Relaxed structures from a DFT study of these cases:
- N on Si's site with added H near the interface of Al2O3 on Si(001)
- N on Si's site near the interface of Al2O3 on Si(001)

They can include metastable forms and reference structures, such as a clean host or a free molecule. Learned potentials proposed many of the starting structures, and made any amorphous part.

A periodic cell (Al54H5NO93Si103, charge -2), relaxed in HSE06:
256
Lattice="10.8885 0 0 0 10.8885 0 0.0498 0.3116 31.9149" pbc="T T T"
O 1.415 4.215 0.095
O 4.014 7.089 0.124
Si 8.363 2.583 0.543
Si 0.217 5.284 0.549
Si 5.091 5.92 0.533
Si 5.999 10.422 0.503
Si 10.69 0.466 0.67
Si 2.538 3.17 0.723
Si 3.023 8.247 0.732
Si 7.724 8.757 0.658
Si 6.868 1.33 1.836
Si 1.372 6.949 1.821
Si 9.544 4.16 1.893
Si 6.788 6.968 1.851
Si 9.494 9.703 1.87
Si 1.413 1.542 1.99
Si 4.101 4.328 1.978
Si 4.304 9.67 2.007
Si 5.514 2.826 3.147
Si 2.835 0.144 3.246
Si 8.188 5.585 3.175
Si 0.024 8.313 3.171
Si 8.208 0.13 3.341
Si 10.88 2.852 3.341
Si 2.706 5.646 3.312
Si 5.535 8.263 3.384
Si 6.849 4.197 4.547
Si 4.159 1.529 4.599
Si 1.383 4.24 4.65
Si 9.553 6.955 4.562
Si 1.41 9.659 4.555
Si 9.557 1.485 4.692
Si 4.101 6.944 4.678
Si 6.887 9.637 4.706
Si 5.487 5.538 5.947
Si 0.071 0.112 5.969
Si 5.495 0.148 5.989
Si 2.779 2.867 5.967
Si 8.187 2.873 5.984
Si 0.022 5.612 5.971
Si 2.738 8.319 5.98
Si 8.246 8.275 6.018
Si 1.427 1.486 7.322
Si 4.136 4.213 7.34
Si 9.567 4.229 7.325
Si 6.846 6.895 7.321
Si 4.112 9.664 7.328
Si 6.848 1.506 7.366
Si 1.401 6.95 7.353
Si 9.616 9.65 7.351
Si 2.768 0.124 8.697
Si 8.242 0.128 8.69
Si 0.062 2.863 8.664
Si 5.48 2.871 8.718
Si 2.781 5.577 8.698
Si 8.214 5.564 8.694
Si 0.07 8.311 8.728
Si 5.46 8.258 8.658
Si 4.111 1.493 10.045
Si 9.615 1.506 10.048
Si 9.581 6.931 10.036
Si 6.848 9.608 9.979
Si 1.417 4.213 10.052
Si 6.862 4.225 10.072
Si 4.133 6.915 10.099
Si 1.436 9.658 10.098
Si 5.518 0.116 11.31
Si 0.073 0.142 11.441
Si 2.744 2.823 11.423
Si 8.23 2.855 11.4
Si 0.057 5.595 11.392
Si 8.188 8.255 11.371
Si 5.543 5.584 11.471
Si 2.775 8.283 11.467
Si 7.041 1.262 12.672
Si 4.226 4.088 12.727
Si 9.576 4.253 12.735
Si 4.221 9.671 12.714
Si 9.365 9.796 12.669
Si 1.326 6.966 12.825
Si 1.379 1.519 12.865
Si 6.899 6.966 12.878
N 8.167 10.936 13.244
Si 2.848 5.501 14.009
Si 5.601 2.647 14.116
Si 2.862 10.977 14.079
Si 10.815 2.922 14.177
Si 8.275 5.541 14.216
Si 10.706 8.383 14.181
Si 5.591 8.455 14.186
H 8.319 0.22 14.252
Si 4.154 6.994 15.226
Si 1.485 4.181 15.36
Si 1.393 9.684 15.365
Si 6.888 4.064 15.474
Si 4.191 1.395 15.579
Si 9.472 1.678 15.633
Si 9.532 6.915 15.729
Si 6.806 9.631 15.854
Si 0.489 0.677 16.405
Si 5.622 5.728 16.506
Si 2.244 2.282 16.551
Si 2.649 8.129 16.602
Si 0.518 5.775 16.75
Si 5.646 0.305 17.148
Si 7.984 2.693 17.109
O 1.547 7.01 17.13
Si 7.843 8.004 17.125
O 6.765 6.611 17.49
O 6.955 1.365 17.594
H 4.78 5.134 17.576
H 0.305 0.333 17.849
O 3.528 8.699 17.813
O 2.226 2.357 18.228
O 0.47 5.036 18.223
O 8.141 3.403 18.53
O 8.381 8.593 18.542
O 5.213 0.335 18.805
Al 1.155 3.617 19.234
Al 1.643 0.846 19.281
Al 6.368 6.199 19.274
O 1.513 10.024 19.331
Al 6.992 0.897 19.451
Al 3.728 8.278 19.47
O 8.758 0.604 19.647
O 2.596 4.695 19.555
O 5.418 7.613 19.571
O 0.382 2.059 19.704
O 5.567 4.733 19.744
Al 1.188 6.044 19.738
O 7.952 5.687 19.824
O 2.247 7.473 20.017
Al 8.6 9.641 20.002
O 10.702 7.19 20.114
Al 7.488 3.859 20.169
O 6.555 2.288 20.384
Al 0.857 8.77 20.369
O 2.947 1.022 20.499
Al 4.026 4.488 20.523
O 6.878 10.181 20.468
Al 4.484 11.018 20.463
Al 9.825 1.647 20.613
O 0.406 4.647 20.604
Al 9.091 6.704 20.689
O 4.3 9.328 20.781
O 10.168 9.622 20.817
O 9.047 3.185 21.146
Al 6.061 8.536 21.066
O 8.092 8.155 21.16
O 4.177 3.085 21.585
O 6.113 6.748 21.832
O 5.156 0.753 22.006
Al 2.924 1.876 22.045
O 3.45 5.513 21.976
O 10.586 0.953 22.052
Al 5.848 2.511 22.086
O 6.908 4.094 22.055
Al 10.405 4.489 22.094
O 1.373 9.2 22.129
O 9.085 5.74 22.203
O 1.62 3.073 22.401
Al 10.654 10.053 22.517
Al 4.67 6.505 22.736
O 6.24 9.149 22.824
O 7.352 1.699 22.936
Al 8.329 3.155 22.938
Al 2.194 4.653 22.913
Al 8.216 8.478 22.943
Al 6.67 10.939 22.898
O 0.733 5.612 23.035
Al 7.202 5.646 23.038
O 10.003 8.329 23.216
O 2.204 0.864 23.301
O 3.981 7.977 23.312
O 8.373 10.255 23.284
Al 0.487 1.884 23.424
O 10.095 3.219 23.393
Al 2.43 8.775 23.418
Al 10.921 6.997 23.926
O 5.257 2.758 23.969
O 5.488 5.602 23.986
O 7.699 7.156 23.997
O 7.966 4.389 24.276
Al 5 9.185 24.292
O 10.809 10.793 24.261
O 2.978 4.209 24.437
O 5.727 10.843 24.525
O 1.475 7.83 24.578
Al 4.746 4.245 24.687
O 3.169 9.737 24.781
Al 9.182 10.492 24.848
Al 2.086 0.443 25.049
Al 5.054 1.436 25.072
O 1.039 2.089 25.241
O 10.282 6.165 25.35
Al 8.876 5.097 25.559
O 3.421 1.574 25.658
Al 7.415 7.699 25.66
O 5.728 8.31 25.678
O 8.57 9.065 25.721
Al 2.339 3.148 25.801
O 8.579 0.613 26.205
Al 2.028 8.481 26.168
O 4.519 4.37 26.473
O 7.751 6.125 26.462
O 1.427 10.25 26.459
O 5.867 2.022 26.555
O 1.858 4.886 26.641
O 9.866 4.249 26.8
O 3.484 7.455 26.767
Al 0.281 5.777 26.907
Al 3.426 5.724 27.045
Al 7.354 1.384 27.16
O 0.817 7.548 27.174
Al 5.202 8.132 27.432
Al 8.241 9.781 27.366
O 2.789 2.881 27.689
Al 4.746 2.89 27.668
O 7.268 8.317 27.706
Al 0.415 10.882 27.76
Al 9.671 3.004 27.977
O 9.943 9.751 27.979
O 7.964 2.664 28.16
Al 7.636 6.618 28.178
O 7.057 10.914 28.218
O 10.627 1.55 28.325
O 5.677 6.565 28.274
O 4.7 9.437 28.407
Al 10.663 8.158 28.474
O 9.447 6.926 28.559
Al 1.912 4.228 28.716
O 0.504 5.263 28.677
O 4.453 1.377 28.793
O 3.341 5.289 28.82
Al 2.724 1.577 28.933
O 5.625 3.796 28.949
O 1.813 10.981 28.946
Al 5.468 10.773 29.128
O 7.976 5.247 29.297
Al 5.014 5.413 29.407
Al 7.309 3.656 29.522
Al 9.826 5.434 29.619
O 9.898 3.532 29.67
O 1.656 2.757 29.82
O 0.584 8.627 29.872
Al 10.883 2.118 30.15
Al 1.419 9.977 30.379
O 5.715 10.916 30.85
O 0.421 0.481 31.029
O 5.512 5.571 31.032
O 7.539 3.178 31.15
O 10.295 6.008 31.183
H 8.186 8.686 31.19
H 3.363 2.834 31.545
O 2.601 9.619 31.533
O 9.787 2.008 31.88

A periodic cell (Al54H5NO93Si103, charge +2), relaxed in HSE06:
256
Lattice="10.8885 0 0 0 10.8885 0 0.0498 0.3116 31.9149" pbc="T T T"
O 1.465 4.257 0.077
O 4.039 7.108 0.138
Si 0.245 5.302 0.534
Si 5.113 5.937 0.533
Si 6.018 10.441 0.506
Si 8.386 2.588 0.554
Si 10.709 0.462 0.69
Si 2.575 3.205 0.722
Si 3.041 8.265 0.727
Si 7.753 8.789 0.672
Si 1.389 6.973 1.822
Si 6.811 6.994 1.849
Si 6.885 1.352 1.853
Si 9.572 4.182 1.884
Si 9.508 9.73 1.911
Si 1.441 1.571 1.978
Si 4.125 4.362 1.997
Si 4.318 9.697 2.003
Si 2.862 0.182 3.24
Si 5.542 2.863 3.157
Si 8.22 5.618 3.166
Si 0.053 8.344 3.183
Si 0.023 2.886 3.333
Si 2.728 5.686 3.323
Si 8.228 0.172 3.372
Si 5.555 8.296 3.378
Si 6.88 4.244 4.549
Si 4.181 1.566 4.6
Si 9.574 6.989 4.563
Si 1.441 9.704 4.556
Si 9.594 1.542 4.706
Si 1.403 4.276 4.651
Si 4.125 6.989 4.688
Si 6.897 9.67 4.713
Si 0.113 0.166 5.974
Si 5.513 0.192 5.993
Si 2.803 2.908 5.964
Si 8.223 2.94 5.995
Si 5.522 5.589 5.952
Si 0.045 5.656 5.969
Si 8.266 8.314 6.016
Si 2.769 8.377 5.99
Si 1.47 1.536 7.344
Si 6.879 1.556 7.348
Si 4.161 4.258 7.324
Si 6.874 6.948 7.343
Si 1.419 7.004 7.342
Si 9.634 9.707 7.328
Si 9.59 4.311 7.353
Si 4.138 9.72 7.352
Si 2.819 0.187 8.743
Si 8.267 0.182 8.675
Si 0.087 2.923 8.661
Si 5.518 2.922 8.693
Si 2.809 5.632 8.67
Si 8.247 5.654 8.749
Si 5.499 8.324 8.679
Si 0.08 8.378 8.704
Si 9.619 1.567 10.029
Si 1.448 4.28 10.025
Si 6.895 9.683 10.004
Si 4.215 1.553 10.078
Si 6.871 4.268 10.069
Si 4.151 6.967 10.074
Si 9.604 7.078 10.09
Si 1.425 9.712 10.086
Si 0.082 0.239 11.424
Si 5.64 0.18 11.399
Si 2.809 2.903 11.375
Si 8.256 2.913 11.403
Si 5.561 5.643 11.449
Si 0.097 5.686 11.354
Si 2.775 8.329 11.42
Si 8.219 8.432 11.487
Si 4.24 4.168 12.716
Si 9.583 4.367 12.662
Si 4.191 9.739 12.656
Si 7.087 1.436 12.838
Si 1.462 1.576 12.773
Si 1.373 7.012 12.806
Si 9.505 9.939 12.839
Si 6.948 6.974 12.866
N 8.439 0.41 13.865
Si 10.854 2.971 13.965
Si 2.84 5.532 14.009
Si 5.529 8.449 14.049
Si 2.844 11.01 14.046
Si 5.538 2.744 14.166
Si 8.287 5.559 14.23
Si 10.79 8.394 14.185
H 7.851 10.692 14.451
Si 9.411 1.54 15.188
Si 4.201 6.975 15.336
Si 1.393 4.226 15.353
Si 1.445 9.689 15.36
Si 6.842 4.131 15.502
Si 4.047 1.474 15.564
Si 9.519 6.989 15.682
Si 6.096 9.192 16.181
Si 0.344 0.591 16.304
Si 2.056 2.292 16.545
Si 2.667 8.159 16.623
Si 5.648 5.713 16.687
Si 0.476 5.852 16.746
Si 7.863 2.564 16.958
O 1.551 7.049 17.107
Si 5.407 0.41 17.204
Si 7.826 7.86 17.181
O 6.905 1.193 17.41
O 6.868 6.537 17.483
H 10.775 0.344 17.698
H 4.736 5.095 17.666
O 3.627 8.732 17.787
O 2.113 2.308 18.194
O 0.417 5.056 18.161
O 8.287 3.172 18.364
O 8.461 8.635 18.414
O 5.1 0.415 18.822
O 1.435 10.043 19.205
Al 1.582 0.854 19.309
Al 0.946 3.635 19.278
Al 6.99 0.805 19.476
Al 3.752 8.226 19.456
O 8.745 0.527 19.609
O 2.399 4.636 19.645
O 5.446 7.592 19.564
O 0.291 2.025 19.674
O 5.31 4.732 19.761
Al 1.127 6.052 19.753
O 7.931 5.512 19.867
O 2.235 7.472 19.935
Al 6.265 6.105 20.014
Al 8.624 9.534 19.961
Al 7.704 3.689 20.126
O 10.684 7.222 20.075
O 6.579 2.284 20.274
Al 0.847 8.791 20.331
O 6.882 10.059 20.278
O 0.088 4.733 20.498
Al 4.358 11.063 20.508
O 2.822 1.029 20.56
Al 9.812 1.497 20.647
Al 3.854 4.42 20.584
Al 9.175 6.502 20.728
O 4.26 9.352 20.714
O 10.166 9.619 20.797
Al 6.008 8.634 20.999
O 9.075 3.036 21.148
O 8.125 8.024 21.09
O 4.113 3.01 21.617
O 6.103 6.634 21.747
O 5.271 0.702 21.907
Al 2.689 2.005 22.044
O 6.936 4.029 22.027
O 3.43 5.519 21.994
O 10.617 0.879 22.061
Al 5.848 2.484 22.064
O 1.383 9.2 22.096
O 1.484 3.301 22.192
Al 10.553 4.355 22.173
O 9.11 5.592 22.265
Al 10.624 9.985 22.523
O 6.222 9.117 22.738
Al 4.686 6.457 22.758
O 7.385 1.645 22.881
Al 8.347 3.098 22.949
Al 8.219 8.394 22.886
Al 6.686 10.909 22.916
Al 2.205 4.699 22.98
O 0.747 5.64 23.035
Al 7.256 5.522 23.105
O 10.009 8.278 23.186
O 8.364 10.176 23.223
O 3.99 7.933 23.284
O 2.087 1.028 23.354
Al 2.443 8.758 23.398
O 10.095 3.099 23.455
Al 0.317 1.66 23.643
O 5.312 2.706 23.949
O 5.508 5.519 23.958
Al 10.921 6.984 23.97
O 7.654 7.108 23.951
O 7.974 4.3 24.306
Al 4.991 9.178 24.269
O 10.703 10.802 24.264
O 2.986 4.077 24.4
O 5.78 10.815 24.506
O 1.481 7.859 24.586
O 3.243 9.847 24.583
Al 4.753 4.169 24.696
Al 9.089 10.443 24.84
Al 2.207 0.446 25.094
Al 5.116 1.411 25.09
O 1.033 1.998 25.387
O 10.274 6.117 25.352
Al 8.881 5.034 25.591
Al 7.383 7.646 25.646
O 5.699 8.272 25.64
O 3.482 1.58 25.685
O 8.537 9.007 25.684
Al 2.325 3.135 25.866
O 8.531 0.567 26.183
Al 1.972 8.384 26.244
O 7.731 6.07 26.436
O 1.494 10.183 26.424
O 4.492 4.322 26.467
O 1.863 4.888 26.546
O 5.894 2.006 26.569
O 9.877 4.199 26.812
O 3.462 7.422 26.762
Al 0.284 5.7 26.921
Al 3.406 5.683 27.067
Al 7.36 1.345 27.199
O 0.781 7.477 27.196
Al 5.197 8.096 27.425
Al 8.229 9.73 27.352
Al 4.74 2.849 27.683
O 2.757 2.874 27.737
O 7.252 8.259 27.661
Al 0.435 10.847 27.721
O 9.954 9.706 27.911
Al 9.685 2.959 28.003
O 7.977 2.62 28.19
O 5.659 6.518 28.249
Al 7.624 6.561 28.164
O 7.063 10.858 28.228
O 10.631 1.5 28.335
O 4.702 9.402 28.398
O 9.434 6.871 28.546
Al 10.63 8.12 28.487
O 0.523 5.194 28.679
O 4.446 1.334 28.779
O 3.331 5.259 28.841
Al 1.923 4.175 28.866
O 1.805 10.933 28.93
Al 2.719 1.528 28.953
O 5.614 3.762 28.96
Al 5.467 10.732 29.136
O 7.971 5.2 29.288
Al 5.015 5.386 29.417
Al 7.298 3.616 29.537
Al 9.822 5.391 29.622
O 9.917 3.493 29.688
O 1.669 2.683 29.897
O 0.552 8.599 29.876
Al 10.874 2.061 30.169
Al 1.402 9.943 30.377
O 5.724 10.915 30.855
O 0.409 0.438 31.048
O 5.52 5.573 31.037
O 7.549 3.168 31.169
O 10.311 5.999 31.169
H 8.246 8.723 31.214
O 2.608 9.614 31.516
H 3.431 2.887 31.558
O 9.803 2 31.904

A periodic cell (Al54H5NO93Si103, charge -1, net moment 1 μB), relaxed in HSE06:
256
Lattice="10.8885 0 0 0 10.8885 0 0.0498 0.3116 31.9149" pbc="T T T"
O 1.435 4.23 0.081
O 4.034 7.094 0.12
Si 8.38 2.585 0.549
Si 0.232 5.293 0.542
Si 5.11 5.927 0.533
Si 6.012 10.427 0.505
Si 10.707 0.465 0.677
Si 2.555 3.184 0.717
Si 3.04 8.252 0.723
Si 7.742 8.767 0.658
Si 6.882 1.336 1.839
Si 1.387 6.958 1.816
Si 6.806 6.977 1.849
Si 9.564 4.168 1.889
Si 9.508 9.71 1.878
Si 1.432 1.553 1.982
Si 4.118 4.339 1.978
Si 4.315 9.677 2.003
Si 5.533 2.839 3.145
Si 2.853 0.157 3.241
Si 8.208 5.596 3.171
Si 0.043 8.324 3.17
Si 8.224 0.142 3.346
Si 0.012 2.863 3.336
Si 2.723 5.66 3.31
Si 5.55 8.274 3.379
Si 6.868 4.213 4.545
Si 4.178 1.542 4.594
Si 1.4 4.252 4.645
Si 9.57 6.967 4.558
Si 1.429 9.674 4.551
Si 9.577 1.501 4.691
Si 4.118 6.957 4.676
Si 6.9 9.648 4.704
Si 5.507 5.555 5.946
Si 0.092 0.129 5.965
Si 5.511 0.164 5.985
Si 2.799 2.882 5.959
Si 8.208 2.893 5.982
Si 0.041 5.628 5.964
Si 2.759 8.338 5.978
Si 8.263 8.288 6.013
Si 1.451 1.502 7.318
Si 4.154 4.228 7.332
Si 9.585 4.255 7.323
Si 6.865 6.914 7.324
Si 1.418 6.968 7.345
Si 4.132 9.682 7.328
Si 9.632 9.668 7.34
Si 6.868 1.524 7.356
Si 0.086 2.888 8.65
Si 2.791 0.143 8.699
Si 8.259 0.145 8.68
Si 5.499 2.885 8.707
Si 2.802 5.597 8.687
Si 8.233 5.588 8.701
Si 0.082 8.327 8.716
Si 5.487 8.285 8.661
Si 4.147 1.506 10.046
Si 9.632 1.532 10.023
Si 1.44 4.235 10.04
Si 9.594 6.968 10.044
Si 6.873 9.636 9.989
Si 6.872 4.241 10.067
Si 4.154 6.936 10.086
Si 1.446 9.672 10.083
Si 5.561 0.146 11.336
Si 0.086 0.173 11.411
Si 2.784 2.851 11.403
Si 8.25 2.873 11.384
Si 0.079 5.621 11.376
Si 2.792 8.301 11.448
Si 8.216 8.304 11.396
Si 5.565 5.613 11.464
Si 7.088 1.31 12.708
Si 4.251 4.118 12.723
Si 9.572 4.294 12.708
Si 4.239 9.68 12.699
Si 9.407 9.861 12.691
Si 1.422 1.527 12.817
Si 1.356 6.981 12.807
Si 6.915 6.993 12.88
N 8.271 0.16 13.35
Si 2.859 5.511 14.008
Si 5.622 2.695 14.132
Si 10.855 2.946 14.079
Si 10.742 8.397 14.147
Si 2.884 10.995 14.054
Si 8.292 5.57 14.221
Si 5.569 8.448 14.19
H 7.941 10.733 14.284
Si 4.179 6.96 15.263
Si 1.435 9.67 15.322
Si 1.469 4.197 15.351
Si 6.87 4.141 15.508
Si 4.178 1.432 15.559
Si 9.57 1.752 15.64
Si 9.552 6.971 15.701
Si 6.771 9.655 15.859
Si 0.519 0.622 16.391
Si 2.221 2.295 16.54
Si 5.678 5.807 16.635
Si 2.669 8.126 16.589
Si 0.507 5.81 16.733
Si 5.614 0.344 17.127
Si 7.937 2.707 17.084
O 1.555 7.023 17.126
Si 7.861 8.025 17.114
O 6.832 6.729 17.42
O 6.947 1.383 17.57
H 4.837 5.185 17.679
H 0.257 0.303 17.827
O 3.53 8.725 17.8
O 2.184 2.364 18.211
O 0.438 5.055 18.197
O 8.244 3.349 18.512
O 8.456 8.652 18.486
O 5.19 0.39 18.787
Al 1.069 3.626 19.219
Al 1.606 0.856 19.264
O 1.494 10.033 19.324
Al 6.997 0.897 19.428
Al 3.698 8.296 19.453
O 8.762 0.597 19.625
O 2.505 4.669 19.591
O 5.399 7.641 19.613
O 0.339 2.056 19.674
Al 1.155 6.043 19.741
O 5.429 4.713 19.825
O 7.922 5.617 19.889
Al 6.264 6.185 19.977
O 2.233 7.472 20.008
Al 8.619 9.625 19.96
O 10.689 7.197 20.115
Al 7.603 3.788 20.162
Al 4.427 0.214 20.428
O 6.571 2.297 20.357
Al 0.845 8.773 20.365
O 6.895 10.18 20.391
O 2.886 1.068 20.498
Al 9.824 1.606 20.617
Al 3.912 4.433 20.566
O 0.292 4.663 20.572
Al 9.111 6.647 20.709
O 4.257 9.409 20.723
O 10.156 9.615 20.821
Al 5.994 8.714 20.992
O 8.073 8.109 21.12
O 9.063 3.137 21.172
O 4.13 3.048 21.637
O 6.106 6.623 21.765
O 5.191 0.743 21.954
O 10.605 0.933 22.038
O 3.409 5.496 22.003
Al 2.821 1.899 22.055
Al 5.843 2.503 22.077
O 6.927 4.059 22.069
Al 10.426 4.434 22.129
O 1.366 9.197 22.127
O 9.089 5.701 22.242
O 1.536 3.101 22.402
Al 10.643 10.04 22.517
Al 4.66 6.468 22.733
O 6.195 9.134 22.761
O 7.352 1.671 22.93
Al 8.209 8.446 22.901
Al 6.654 10.929 22.897
Al 8.323 3.118 22.969
Al 2.176 4.641 22.968
O 0.72 5.597 23.051
Al 7.229 5.582 23.084
O 9.993 8.311 23.206
O 2.172 0.875 23.322
O 3.98 7.954 23.272
O 8.334 10.216 23.262
O 10.07 3.171 23.441
Al 2.426 8.754 23.408
Al 0.432 1.815 23.492
Al 10.906 6.985 23.936
O 5.285 2.745 23.976
O 5.49 5.58 23.976
O 7.653 7.15 23.963
O 10.743 10.827 24.244
O 7.959 4.356 24.309
Al 4.982 9.173 24.278
O 2.986 4.163 24.448
O 5.724 10.826 24.504
O 1.47 7.823 24.574
Al 4.755 4.222 24.701
O 3.189 9.736 24.736
Al 9.131 10.48 24.834
Al 2.139 0.439 25.072
Al 5.082 1.427 25.082
O 1.05 2.057 25.286
O 10.273 6.151 25.358
Al 8.881 5.07 25.585
Al 7.401 7.684 25.646
O 3.449 1.565 25.672
O 5.714 8.296 25.656
O 8.557 9.045 25.704
Al 2.341 3.138 25.836
O 8.548 0.594 26.194
Al 2.015 8.45 26.181
O 7.742 6.111 26.448
O 1.44 10.229 26.439
O 4.521 4.357 26.481
O 5.878 2.012 26.566
O 1.863 4.883 26.627
O 9.876 4.231 26.812
O 3.479 7.442 26.76
Al 0.285 5.758 26.917
Al 3.426 5.711 27.06
Al 7.357 1.371 27.184
O 0.811 7.53 27.176
Al 5.202 8.122 27.425
Al 8.235 9.765 27.356
O 2.787 2.876 27.705
Al 4.75 2.876 27.682
O 7.258 8.3 27.683
Al 0.421 10.87 27.746
O 9.945 9.737 27.949
Al 9.678 2.989 27.993
O 7.97 2.653 28.174
Al 7.632 6.603 28.169
O 7.062 10.893 28.228
O 10.626 1.532 28.33
O 5.669 6.55 28.262
O 4.701 9.43 28.395
O 9.445 6.91 28.545
Al 10.653 8.149 28.472
O 0.513 5.251 28.682
O 4.454 1.364 28.795
Al 1.916 4.215 28.76
O 3.341 5.279 28.832
Al 2.725 1.561 28.943
O 1.814 10.965 28.933
O 5.626 3.787 28.958
Al 5.469 10.757 29.134
O 7.978 5.237 29.289
Al 5.018 5.407 29.415
Al 7.309 3.648 29.533
Al 9.827 5.425 29.622
O 9.909 3.524 29.677
O 1.659 2.736 29.837
O 0.573 8.624 29.865
Al 10.881 2.102 30.165
Al 1.42 9.967 30.375
O 5.721 10.912 30.852
O 0.429 0.469 31.033
O 5.531 5.575 31.032
O 7.552 3.179 31.158
O 10.303 6.012 31.178
H 8.209 8.699 31.191
H 3.387 2.856 31.539
O 2.616 9.612 31.513
O 9.803 2.005 31.881
